Relaxed structures from a DFT study of the reaction La-O-H* + Hf(NMe2)4 → La-O-Hf(NMe2)3* + HNMe2 (next cycle's ligand exchange; following O-H* + LaCp3 → O-La(C5H5)2* + CpH and then O-La(C5H5)2* + H2O → O-La(C5H5)(OH)* + CpH and then O-La(C5H5)(OH)* + H2O → O-La(OH)2* + CpH; the grafted La is bonded to two O and two OH of the surface) on α-cristobalite SiO2(101) with 4.9 single silanols per nm²

They can include metastable forms and reference structures, such as a clean host or a free molecule. Learned potentials proposed many of the starting structures, and made any amorphous part.

A slab (H17LaO66Si32), relaxed in r2SCAN+rVV10 with the first 40 atoms held:
116
Lattice="12.8567 0 0 -2.0524 12.6918 0 0 0 27.5" pbc="T T F"
H 7.08 2.814 6
H 3.353 5.987 6
H -0.375 9.16 6
H 8.755 12.333 6
H 1.73 0.184 6.474
H 10.859 3.357 6.474
H 7.132 6.53 6.474
H 3.405 9.703 6.474
O 5.86 1.102 7.332
O 2.133 4.275 7.332
O 11.262 7.448 7.332
O 7.535 10.621 7.332
Si 6.589 2.542 7.355
Si 2.862 5.715 7.355
Si -0.866 8.888 7.355
Si 8.264 12.061 7.355
Si 2.254 0.294 7.843
O 9.266 0.518 7.774
Si 11.383 3.467 7.843
O 5.539 3.691 7.774
Si 7.656 6.64 7.843
O 1.812 6.864 7.774
Si 3.929 9.813 7.843
O 10.942 10.037 7.774
O 0 2.816 7.898
O 9.129 5.989 7.898
O 5.402 9.162 7.898
O 1.675 12.335 7.898
Si 5.232 0.017 8.345
O 2.383 1.84 8.29
Si 1.505 3.19 8.345
O 11.512 5.013 8.29
Si 10.634 6.363 8.345
O 7.785 8.186 8.29
Si 6.907 9.536 8.345
O 4.058 11.358 8.29
O 7.806 2.577 8.414
O 4.078 5.75 8.414
O 0.351 8.923 8.414
O 9.48 12.096 8.414
Si 9.11 1.723 8.846
Si 5.379 4.893 8.85
Si 10.775 11.237 8.849
O 10.408 2.679 8.862
O 6.678 5.851 8.861
Si 1.648 8.062 8.851
O 2.95 9.021 8.866
O -0.772 12.186 8.866
O 5.276 0.62 9.847
O 1.54 3.812 9.833
O 10.671 7.019 9.815
O 6.876 10.178 9.834
O 8.951 1.147 10.344
O 5.205 4.297 10.336
O 1.441 7.465 10.336
O 10.531 10.658 10.336
O 0.105 2.13 11.245
O 9.183 5.363 11.195
Si 9.99 6.765 11.248
Si 4.564 0.42 11.276
Si 0.889 3.551 11.283
O 5.444 8.549 11.307
Si 6.25 9.948 11.304
O 1.727 11.692 11.272
O 3.588 1.656 11.585
O -0.148 4.751 11.607
O 8.979 7.972 11.587
O 5.253 11.164 11.71
Si 9.435 1.404 11.867
Si 5.679 4.534 11.867
Si 1.93 7.654 11.868
Si 11.041 10.833 11.859
O -0.351 10.168 12.008
O 7.152 3.914 12.122
O 3.399 7.036 12.085
O 10.882 0.757 12.159
O 9.569 2.972 12.215
O 5.812 6.107 12.2
O 2.037 9.226 12.234
Si 8.693 4.323 12.343
Si 1.175 10.58 12.311
O -1.658 12.39 12.255
Si 12.445 1.093 12.384
O 2.022 3.564 12.432
O 11.146 6.747 12.379
Si 4.93 7.447 12.389
O 7.442 9.955 12.395
O 5.689 0.399 12.472
Si -0.39 5.883 12.739
O 8.33 0.695 12.806
Si 3.375 2.735 12.812
O 4.626 3.779 12.819
O 0.879 6.883 12.827
Si 8.745 9.071 12.756
O 10.02 10.065 12.847
Si 5.061 12.332 12.804
O 8.921 5.016 13.803
O 1.359 11.28 13.769
O -0.163 1.752 13.854
O 5.043 8.025 13.894
H 9.83 4.982 14.136
H 0.747 1.713 14.179
O 3.255 1.976 14.2
O -0.752 5.178 14.163
H 8.672 7.403 14.246
H 5.915 8.254 14.234
O 8.424 8.331 14.165
H -0.342 4.327 14.35
O 4.848 11.769 14.311
H 1.032 10.976 14.649
H 5.096 12.406 15.047
La 4.607 0.398 15.166
O 6.585 0.931 16.064
O 1.277 11.69 16.305
H 7.258 1.457 16.496
H 1.02 11.215 17.095

A slab (C8H41HfLaN4O66Si32), relaxed in r2SCAN+rVV10 with the first 40 atoms held:
153
Lattice="12.8567 0 0 -2.0524 12.6918 0 0 0 27.5" pbc="T T F"
H 7.08 2.814 6
H 3.353 5.987 6
H -0.375 9.16 6
H 8.755 12.333 6
H 1.73 0.184 6.474
H 10.859 3.357 6.474
H 7.132 6.53 6.474
H 3.405 9.703 6.474
O 5.86 1.102 7.332
O 2.133 4.275 7.332
O 11.262 7.448 7.332
O 7.535 10.621 7.332
Si 6.589 2.542 7.355
Si 2.862 5.715 7.355
Si -0.866 8.888 7.355
Si 8.264 12.061 7.355
Si 2.254 0.294 7.843
O 9.266 0.518 7.774
Si 11.383 3.467 7.843
O 5.539 3.691 7.774
Si 7.656 6.64 7.843
O 1.812 6.864 7.774
Si 3.929 9.813 7.843
O 10.942 10.037 7.774
O 0 2.816 7.898
O 9.129 5.989 7.898
O 5.402 9.162 7.898
O 1.675 12.335 7.898
Si 5.232 0.017 8.345
O 2.383 1.84 8.29
Si 1.505 3.19 8.345
O 11.512 5.013 8.29
Si 10.634 6.363 8.345
O 7.785 8.186 8.29
Si 6.907 9.536 8.345
O 4.058 11.358 8.29
O 7.806 2.577 8.414
O 4.078 5.75 8.414
O 0.351 8.923 8.414
O 9.48 12.096 8.414
Si 9.109 1.724 8.85
Si 5.375 4.894 8.846
O 10.41 2.676 8.864
O 6.679 5.847 8.863
Si 1.652 8.065 8.851
O 2.952 9.025 8.863
Si 10.776 11.236 8.854
O -0.773 12.186 8.866
O 5.275 0.627 9.841
O 1.526 3.814 9.833
O 10.669 6.964 9.84
O 6.914 10.19 9.824
O 5.148 4.317 10.331
O 1.474 7.49 10.346
O 10.543 10.659 10.346
O 8.934 1.166 10.357
O 0.074 2.134 11.237
O 5.482 8.487 11.206
Si 4.545 0.42 11.26
Si 0.861 3.556 11.278
O 9.154 5.34 11.27
Si 10.003 6.717 11.287
Si 6.267 9.899 11.267
O 1.703 11.7 11.252
O 3.579 1.658 11.573
O -0.162 4.761 11.614
O 9.005 7.954 11.583
O 5.227 11.088 11.658
Si 9.399 1.4 11.89
Si 5.636 4.509 11.859
Si 1.936 7.703 11.883
Si 11.033 10.838 11.879
O 7.088 3.825 12.053
O 3.412 7.098 12.139
O -0.354 10.197 12.058
O 10.854 0.773 12.176
O 5.795 6.075 12.24
O 9.472 2.948 12.318
O 2.044 9.272 12.262
O -1.696 12.399 12.27
O 5.702 0.397 12.434
Si 12.418 1.107 12.387
O 1.993 3.551 12.426
Si 8.602 4.32 12.408
O 11.15 6.703 12.426
Si 4.965 7.453 12.353
O 7.424 9.911 12.393
Si 1.173 10.626 12.352
Si 5.033 12.269 12.728
O 8.318 0.597 12.803
Si 3.337 2.72 12.806
O 4.583 3.77 12.821
Si -0.352 5.879 12.778
O 0.877 6.933 12.818
Si 8.746 9.039 12.751
O 9.998 10.06 12.854
O -0.195 1.784 13.85
O 8.692 5.038 13.835
O 5.206 8.166 13.804
O 1.391 11.367 13.77
H 6.813 2.581 14.074
H 6.127 8.165 14.107
O 8.392 8.27 14.142
H 0.723 1.795 14.159
O 3.206 1.946 14.185
O -0.453 5.184 14.235
H 8.664 7.342 14.21
O 4.753 11.674 14.24
H -0.555 4.227 14.261
H 4.771 10.714 14.347
H 8.614 4.465 14.728
H 1.343 11.048 14.731
O 6.51 2.237 14.922
H 10.382 2.894 14.957
La 4.755 0.558 15.139
H 4.127 5.555 15.055
H 9.005 1.806 15.172
H 3.968 3.903 15.643
C 9.6 2.579 15.662
C 4.223 4.922 15.947
H 10.345 5.107 16.021
H 5.933 7.011 16.043
N 8.757 3.706 16.06
O 1.773 11.471 16.217
H 10.115 2.129 16.523
N 5.56 4.983 16.509
Hf 6.747 3.372 16.737
C 9.587 4.722 16.714
H 3.468 5.257 16.673
H 7.291 0.4 16.908
C 5.924 6.328 16.902
H 1.533 10.899 16.946
H 8.973 5.562 17.045
N 5.577 1.582 17.299
H 6.912 6.344 17.365
H 10.107 4.321 17.592
H 5.21 6.736 17.633
C 6.505 0.512 17.668
H 3.945 12.23 17.764
H 3.921 2.602 18.105
C 4.581 1.766 18.35
H 3.957 0.868 18.474
H 7.003 0.712 18.627
H 9.032 2.469 18.617
N 7.302 3.664 18.711
H 5.637 4.83 19.247
H 5.049 1.982 19.32
C 8.447 3.045 19.34
C 6.537 4.405 19.693
H 9.122 3.79 19.791
H 7.126 5.233 20.122
H 8.152 2.358 20.15
H 6.226 3.771 20.539

A slab (C8H41HfLaN4O66Si32), relaxed in r2SCAN+rVV10 with the first 40 atoms held:
153
Lattice="12.8567 0 0 -2.0524 12.6918 0 0 0 27.5" pbc="T T F"
H 7.08 2.814 6
H 3.353 5.987 6
H -0.375 9.16 6
H 8.755 12.333 6
H 1.73 0.184 6.474
H 10.859 3.357 6.474
H 7.132 6.53 6.474
H 3.405 9.703 6.474
O 5.86 1.102 7.332
O 2.133 4.275 7.332
O 11.262 7.448 7.332
O 7.535 10.621 7.332
Si 6.589 2.542 7.355
Si 2.862 5.715 7.355
Si -0.866 8.888 7.355
Si 8.264 12.061 7.355
Si 2.254 0.294 7.843
O 9.266 0.518 7.774
Si 11.383 3.467 7.843
O 5.539 3.691 7.774
Si 7.656 6.64 7.843
O 1.812 6.864 7.774
Si 3.929 9.813 7.843
O 10.942 10.037 7.774
O 0 2.816 7.898
O 9.129 5.989 7.898
O 5.402 9.162 7.898
O 1.675 12.335 7.898
Si 5.232 0.017 8.345
O 2.383 1.84 8.29
Si 1.505 3.19 8.345
O 11.512 5.013 8.29
Si 10.634 6.363 8.345
O 7.785 8.186 8.29
Si 6.907 9.536 8.345
O 4.058 11.358 8.29
O 7.806 2.577 8.414
O 4.078 5.75 8.414
O 0.351 8.923 8.414
O 9.48 12.096 8.414
Si 5.379 4.895 8.848
Si 10.775 11.234 8.848
Si 9.11 1.724 8.852
O 10.409 2.678 8.862
O 6.679 5.851 8.862
Si 1.651 8.065 8.851
O 2.952 9.023 8.863
O -0.775 12.187 8.865
O 5.271 0.631 9.84
O 1.503 3.815 9.837
O 10.65 6.973 9.833
O 6.922 10.199 9.819
O 5.195 4.321 10.342
O 1.467 7.49 10.347
O 10.541 10.615 10.319
O 8.942 1.172 10.361
O 5.48 8.504 11.193
O 1.68 11.72 11.245
Si 4.537 0.432 11.258
O 0.046 2.174 11.273
Si 0.848 3.586 11.299
O 9.174 5.335 11.302
Si 9.986 6.736 11.28
Si 6.261 9.917 11.255
O 3.594 1.685 11.577
O -0.153 4.808 11.645
O 8.971 7.962 11.57
O 5.212 11.099 11.629
Si 11.04 10.825 11.843
Si 9.408 1.387 11.9
Si 5.648 4.539 11.878
Si 1.94 7.713 11.879
O -0.352 10.176 12.039
O 3.415 7.106 12.124
O 10.859 0.752 12.184
O 7.097 3.868 12.158
O 5.806 6.109 12.241
O 2.057 9.286 12.241
O -1.677 12.394 12.168
O 9.478 2.935 12.337
Si 4.961 7.479 12.346
Si 1.167 10.63 12.337
O 5.691 0.389 12.434
Si 12.43 1.088 12.383
O 1.996 3.565 12.431
O 11.145 6.769 12.402
O 7.411 9.933 12.391
Si 8.637 4.319 12.454
Si 8.737 9.063 12.732
Si 5.026 12.266 12.719
O 8.318 0.58 12.794
Si 3.341 2.742 12.816
O 4.577 3.81 12.826
Si -0.368 5.943 12.792
O 0.895 6.952 12.838
O 9.996 10.073 12.83
O 5.181 8.206 13.795
O 1.371 11.358 13.762
O -0.166 1.645 13.88
O 8.828 5.039 13.878
H 6.67 2.578 13.97
H 0.749 1.807 14.147
H 6.095 8.219 14.114
O 8.396 8.3 14.132
O 3.231 1.968 14.195
H 8.727 7.394 14.207
O 4.744 11.632 14.216
O -0.528 5.315 14.273
H 4.737 10.668 14.29
H 11.485 4.893 14.466
H 8.279 4.753 14.738
H 1.362 11.016 14.724
O 6.498 2.145 14.814
H 10.125 0.277 14.925
H 6.307 6.076 15.003
La 4.75 0.512 15.116
H 5.596 4.461 15.083
H 10.991 2.641 15.196
C 6.171 5.197 15.646
C 9.624 0.391 15.895
H 6.649 12.496 15.854
N 7.464 4.651 16.063
N 9.334 1.777 16.191
C 10.519 2.612 16.185
H 8.366 6.564 16.22
O 1.815 11.384 16.184
H 10.268 3.636 16.481
H 5.57 5.524 16.507
Hf 7.559 2.596 16.641
H 8.227 12.637 16.658
C 8.18 5.67 16.831
H 11.276 2.247 16.894
H 4.45 2.833 16.949
H 1.628 10.756 16.882
H 9.141 5.293 17.183
N 5.889 1.31 17.265
C 4.668 2.012 17.646
H 3.786 1.341 17.657
H 7.607 5.994 17.707
H 5.123 12.505 17.997
C 6.245 0.318 18.275
H 3.416 12.238 18.373
N 7.998 3.048 18.616
H 4.719 2.445 18.653
H 9.763 1.943 18.843
H 6.29 4.267 18.792
H 6.402 0.779 19.259
C 9.095 2.575 19.429
C 7.099 3.856 19.407
H 9.686 3.41 19.841
H 7.615 4.711 19.873
H 6.633 3.285 20.228
H 8.744 1.986 20.292

A slab (C8H41HfLaN4O66Si32), relaxed in r2SCAN+rVV10 with the first 40 atoms held:
153
Lattice="12.8567 0 0 -2.0524 12.6918 0 0 0 27.5" pbc="T T F"
H 7.08 2.814 6
H 3.353 5.987 6
H -0.375 9.16 6
H 8.755 12.333 6
H 1.73 0.184 6.474
H 10.859 3.357 6.474
H 7.132 6.53 6.474
H 3.405 9.703 6.474
O 5.86 1.102 7.332
O 2.133 4.275 7.332
O 11.262 7.448 7.332
O 7.535 10.621 7.332
Si 6.589 2.542 7.355
Si 2.862 5.715 7.355
Si -0.866 8.888 7.355
Si 8.264 12.061 7.355
Si 2.254 0.294 7.843
O 9.266 0.518 7.774
Si 11.383 3.467 7.843
O 5.539 3.691 7.774
Si 7.656 6.64 7.843
O 1.812 6.864 7.774
Si 3.929 9.813 7.843
O 10.942 10.037 7.774
O 0 2.816 7.898
O 9.129 5.989 7.898
O 5.402 9.162 7.898
O 1.675 12.335 7.898
Si 5.232 0.017 8.345
O 2.383 1.84 8.29
Si 1.505 3.19 8.345
O 11.512 5.013 8.29
Si 10.634 6.363 8.345
O 7.785 8.186 8.29
Si 6.907 9.536 8.345
O 4.058 11.358 8.29
O 7.806 2.577 8.414
O 4.078 5.75 8.414
O 0.351 8.923 8.414
O 9.48 12.096 8.414
Si 9.108 1.722 8.847
Si 5.378 4.897 8.85
O 10.407 2.677 8.865
O 6.682 5.848 8.862
Si 1.651 8.066 8.851
O 2.954 9.021 8.862
Si 10.778 11.236 8.855
O -0.776 12.192 8.863
O 5.273 0.63 9.838
O 1.51 3.814 9.835
O 10.641 6.948 9.849
O 6.933 10.199 9.817
O 8.925 1.142 10.344
O 1.459 7.489 10.343
O 10.569 10.654 10.347
O 5.178 4.35 10.351
Si 4.522 0.417 11.244
O 5.506 8.481 11.175
Si 6.265 9.907 11.247
O 0.022 2.175 11.253
Si 0.836 3.581 11.282
Si 9.995 6.738 11.311
O 1.664 11.717 11.251
O 9.142 5.363 11.362
O 3.591 1.686 11.552
O -0.161 4.806 11.622
O 9.007 7.984 11.608
O 5.202 11.082 11.606
Si 9.384 1.36 11.878
Si 5.633 4.545 11.891
Si 1.935 7.742 11.87
Si 11.062 10.859 11.879
O 7.077 3.854 12.133
O 3.409 7.113 12.102
O -0.342 10.217 12.112
O 10.838 0.736 12.17
O 2.063 9.305 12.222
O -1.68 12.432 12.236
O 9.457 2.912 12.291
O 5.787 6.107 12.3
Si 4.95 7.489 12.339
O 5.678 0.376 12.426
Si 12.395 1.112 12.38
O 1.972 3.549 12.427
O 11.155 6.743 12.435
O 7.409 9.939 12.388
Si 1.193 10.665 12.427
Si 8.613 4.289 12.456
Si 5.005 12.238 12.705
O 8.298 0.559 12.785
Si 3.329 2.737 12.785
O 4.558 3.801 12.824
Si -0.339 5.93 12.785
O 0.892 6.973 12.829
Si 8.746 9.094 12.753
O 9.993 10.117 12.851
O 5.14 8.277 13.764
O -0.251 1.754 13.864
O 8.786 4.917 13.926
O 1.435 11.307 13.859
H 6.643 2.395 13.984
H 0.666 1.925 14.118
H 6.043 8.278 14.113
O 3.2 1.942 14.157
O 8.393 8.368 14.17
H 4.712 10.601 14.2
O 4.727 11.57 14.188
H 11.985 4.409 14.323
O -0.415 5.252 14.254
H 8.748 7.482 14.314
H 8.636 4.311 14.738
O 6.391 1.979 14.817
H 4.015 5.358 14.905
La 4.598 0.386 14.985
H 10.266 2.511 14.97
H 8.809 1.511 15.058
H 6.311 6.451 15.13
H 0.546 11.343 15.407
C 9.444 2.192 15.625
H 3.711 3.902 15.843
C 4.181 4.888 15.884
N 8.674 3.333 16.119
H 10.341 4.639 16.241
N 5.592 4.777 16.192
C 6.272 6.054 16.151
O 0.634 11.812 16.271
H 9.906 1.631 16.452
H 7.302 5.959 16.505
Hf 6.627 3.119 16.646
H 3.651 5.492 16.636
H -0.251 12.011 16.583
H 7.041 0.01 16.77
H 5.772 6.799 16.788
C 9.566 4.201 16.886
N 5.45 1.33 17.223
H 9.013 5.016 17.354
C 6.258 0.152 17.525
H 3.6 11.916 17.559
H 10.077 3.648 17.685
H 3.9 2.466 18.083
C 4.485 1.566 18.292
H 3.783 0.726 18.399
H 6.753 0.217 18.503
N 6.98 3.563 18.639
H 8.447 2.059 18.765
H 5.615 5.127 18.901
H 4.979 1.715 19.263
C 7.914 2.772 19.406
C 6.324 4.535 19.482
H 8.678 3.397 19.895
H 7.048 5.225 19.945
H 7.421 2.193 20.206
H 5.77 4.062 20.311

A slab (C8H41HfLaN4O66Si32), relaxed in r2SCAN+rVV10 with the first 40 atoms held:
153
Lattice="12.8567 0 0 -2.0524 12.6918 0 0 0 27.5" pbc="T T F"
H 7.08 2.814 6
H 3.353 5.987 6
H -0.375 9.16 6
H 8.755 12.333 6
H 1.73 0.184 6.474
H 10.859 3.357 6.474
H 7.132 6.53 6.474
H 3.405 9.703 6.474
O 5.86 1.102 7.332
O 2.133 4.275 7.332
O 11.262 7.448 7.332
O 7.535 10.621 7.332
Si 6.589 2.542 7.355
Si 2.862 5.715 7.355
Si -0.866 8.888 7.355
Si 8.264 12.061 7.355
Si 2.254 0.294 7.843
O 9.266 0.518 7.774
Si 11.383 3.467 7.843
O 5.539 3.691 7.774
Si 7.656 6.64 7.843
O 1.812 6.864 7.774
Si 3.929 9.813 7.843
O 10.942 10.037 7.774
O 0 2.816 7.898
O 9.129 5.989 7.898
O 5.402 9.162 7.898
O 1.675 12.335 7.898
Si 5.232 0.017 8.345
O 2.383 1.84 8.29
Si 1.505 3.19 8.345
O 11.512 5.013 8.29
Si 10.634 6.363 8.345
O 7.785 8.186 8.29
Si 6.907 9.536 8.345
O 4.058 11.358 8.29
O 7.806 2.577 8.414
O 4.078 5.75 8.414
O 0.351 8.923 8.414
O 9.48 12.096 8.414
Si 9.114 1.721 8.848
Si 5.378 4.893 8.846
Si 10.771 11.235 8.844
O 10.406 2.686 8.861
O 6.678 5.851 8.862
Si 1.651 8.062 8.852
O 2.951 9.021 8.862
O -0.778 12.186 8.868
O 5.287 0.637 9.839
O 1.512 3.795 9.844
O 10.707 7.028 9.805
O 6.845 10.184 9.843
O 9.008 1.134 10.349
O 5.194 4.295 10.329
O 1.482 7.442 10.334
O 10.47 10.64 10.313
O 9.171 5.363 11.122
Si 4.536 0.418 11.25
Si 9.982 6.76 11.207
O 1.682 11.708 11.185
O 0.085 2.136 11.321
Si 0.876 3.559 11.306
O 5.404 8.587 11.325
Si 6.224 9.983 11.326
O 8.946 7.961 11.495
O 3.578 1.68 11.551
O -0.147 4.77 11.638
Si 11.034 10.779 11.819
O 5.268 11.192 11.816
Si 9.429 1.419 11.887
Si 5.666 4.54 11.856
Si 1.932 7.703 11.869
O -0.356 10.134 11.882
O 7.145 3.931 12.11
O 9.568 3.003 12.183
O 5.8 6.118 12.171
O 3.389 7.08 12.188
O 2.052 9.276 12.168
O -1.709 12.335 12.241
O 10.865 0.788 12.296
Si 8.686 4.346 12.29
Si 1.146 10.617 12.286
Si 12.453 1.061 12.433
O 2.018 3.571 12.448
O 11.103 6.746 12.37
Si 4.937 7.465 12.403
O 7.442 9.94 12.404
O 5.621 0.389 12.481
Si -0.402 5.933 12.738
Si 8.738 9.022 12.693
O 8.28 0.755 12.793
Si 3.381 2.731 12.799
O 4.622 3.79 12.82
O 0.851 6.946 12.815
O 10.032 9.986 12.825
Si 5.008 12.385 12.899
O 8.92 5.098 13.729
O 1.213 11.239 13.739
O -0.016 1.623 13.927
O 5.211 8.017 13.913
H 0.915 1.894 14.008
H 9.816 5.026 14.089
H 8.666 7.258 14.068
O 8.405 8.191 14.063
O 3.235 1.96 14.176
O -0.77 5.277 14.187
H 6.14 7.973 14.179
O 4.786 11.998 14.43
H -0.214 4.566 14.515
H 7.96 2.412 14.797
H 9.717 2.546 14.783
H 8.193 11.851 14.826
H -0.217 11.701 14.861
La 4.332 0.096 15.03
H 6.384 10.37 15.013
H 8.797 10.225 15.267
H 1.038 0.22 15.38
C 8.841 2.439 15.441
H 3.833 9.809 15.38
C 8.199 11.077 15.592
O -0.32 12.29 15.635
H 2.146 9.975 15.88
N 6.811 10.663 15.891
H 8.796 3.357 16.052
C 3.193 10.048 16.231
O 6.042 1.332 16.277
N 8.946 1.255 16.264
H 11.063 1.26 16.321
H 6.304 2.253 16.319
H 7.434 8.697 16.4
H 8.647 11.484 16.496
Hf 5.417 12.497 16.498
C 6.813 9.503 16.801
N 3.517 11.355 16.787
H 5.794 9.141 16.937
C 10.195 1.316 16.998
H 3.304 9.25 16.982
H 1.555 11.811 17.527
H 10.288 2.262 17.554
H 10.271 0.503 17.722
H 7.21 9.814 17.766
C 2.608 11.674 17.87
H 2.919 12.588 18.378
N 5.723 12.323 18.537
H 2.544 10.87 18.616
H 8.348 1.641 18.797
H 4.996 10.362 18.773
C 8.158 0.745 19.386
C 5.394 11.185 19.369
H 6.272 10.813 19.92
H 9.062 0.525 19.977
H 7.358 0.978 20.106
H 4.637 11.443 20.125

A slab (C6H34HfLaN3O66Si32), relaxed in r2SCAN+rVV10 with the first 40 atoms held:
143
Lattice="12.8567 0 0 -2.0524 12.6918 0 0 0 27.5" pbc="T T F"
H 7.08 2.814 6
H 3.353 5.987 6
H -0.375 9.16 6
H 8.755 12.333 6
H 1.73 0.184 6.474
H 10.859 3.357 6.474
H 7.132 6.53 6.474
H 3.405 9.703 6.474
O 5.86 1.102 7.332
O 2.133 4.275 7.332
O 11.262 7.448 7.332
O 7.535 10.621 7.332
Si 6.589 2.542 7.355
Si 2.862 5.715 7.355
Si -0.866 8.888 7.355
Si 8.264 12.061 7.355
Si 2.254 0.294 7.843
O 9.266 0.518 7.774
Si 11.383 3.467 7.843
O 5.539 3.691 7.774
Si 7.656 6.64 7.843
O 1.812 6.864 7.774
Si 3.929 9.813 7.843
O 10.942 10.037 7.774
O 0 2.816 7.898
O 9.129 5.989 7.898
O 5.402 9.162 7.898
O 1.675 12.335 7.898
Si 5.232 0.017 8.345
O 2.383 1.84 8.29
Si 1.505 3.19 8.345
O 11.512 5.013 8.29
Si 10.634 6.363 8.345
O 7.785 8.186 8.29
Si 6.907 9.536 8.345
O 4.058 11.358 8.29
O 7.806 2.577 8.414
O 4.078 5.75 8.414
O 0.351 8.923 8.414
O 9.48 12.096 8.414
Si 5.381 4.895 8.848
Si 10.774 11.233 8.85
Si 9.109 1.726 8.856
O 10.414 2.67 8.861
O 6.676 5.855 8.861
Si 1.649 8.062 8.854
O 2.949 9.024 8.864
O -0.774 12.184 8.867
O 1.499 3.802 9.845
O 10.679 7.038 9.793
O 6.92 10.186 9.828
O 5.272 0.61 9.851
O 5.2 4.317 10.34
O 10.525 10.628 10.327
O 8.923 1.204 10.376
O 1.469 7.479 10.353
O 9.237 5.326 11.172
Si 9.985 6.754 11.213
O 5.409 8.543 11.208
Si 4.533 0.439 11.268
O 0.072 2.163 11.318
Si 0.858 3.586 11.316
Si 6.252 9.921 11.265
O 1.666 11.73 11.283
O 8.933 7.957 11.484
O 3.595 1.699 11.567
O 5.251 11.148 11.636
O -0.146 4.805 11.661
Si 9.387 1.459 11.911
Si 5.698 4.552 11.863
Si 1.916 7.694 11.894
Si 10.987 10.812 11.864
O 7.162 3.947 12.123
O -0.392 10.182 12.059
O 10.824 0.774 12.184
O 5.795 6.131 12.217
O 3.393 7.11 12.176
O 2.015 9.275 12.24
O -1.743 12.374 12.231
O 11.159 6.851 12.313
Si 1.13 10.615 12.33
Si 12.392 1.092 12.412
O 9.507 2.994 12.353
O 2.022 3.582 12.439
Si 8.702 4.422 12.442
Si 4.943 7.487 12.355
O 7.383 9.875 12.421
O 5.671 0.397 12.463
Si 8.713 8.982 12.712
Si 5.032 12.306 12.722
O 8.281 0.67 12.82
Si 3.378 2.765 12.803
O 4.632 3.809 12.82
Si -0.423 5.962 12.772
O 9.957 10.017 12.833
O 0.878 6.928 12.862
O 8.921 5.224 13.789
O 5.215 8.178 13.817
O 1.348 11.323 13.783
O -0.237 1.65 13.918
H 8.648 7.156 13.99
O 8.412 8.112 14.056
H 6.154 8.199 14.062
H 0.661 1.893 14.172
O 3.296 1.988 14.186
O -0.773 5.346 14.228
O 4.749 11.667 14.222
H 11.126 5.212 14.325
H 4.859 10.712 14.318
H 1.099 10.978 14.666
H 10.308 0.615 14.793
H 5.672 4.363 14.978
H 8.025 4.921 15.042
La 4.687 0.474 15.154
H 11.048 2.964 15.34
H 5.922 6.096 15.261
C 6.056 5.097 15.686
H 6.892 12.631 15.698
C 9.823 0.581 15.773
N 7.484 4.836 15.967
O 6.209 1.727 16.247
N 9.437 1.904 16.221
C 10.561 2.823 16.309
H 7.899 6.876 16.367
O 1.539 11.673 16.365
H 10.535 0.122 16.473
H 5.474 5.035 16.609
H 10.227 3.815 16.652
Hf 7.706 2.749 16.751
C 8.039 5.896 16.833
H 11.32 2.474 17.024
H 9.108 5.737 16.974
H 1.175 11.275 17.155
H 7.548 5.88 17.807
N 7.672 3.087 18.749
H 5.569 3.028 18.789
H 9.745 3.132 19.086
C 6.415 3.163 19.469
C 8.806 3.203 19.64
H 6.295 4.136 19.968
H 6.346 2.388 20.245
H 8.801 4.164 20.174
H 8.807 2.409 20.4
